Relaxed crystal structures

LuAl (Pbcm), relaxed in r2SCAN:
{"group": "Pbcm", "cell": {"a": 5.716, "b": 11.134, "c": 5.488}, "sites": [["Lu", "4d", 0.1034, 0.1688, 0.25], ["Lu", "4d", 0.3399, 0.4829, 0.25], ["Al", "4c", 0.5692, 0.25, 0], ["Al", "4d", 0.1574, 0.9034, 0.25]]}
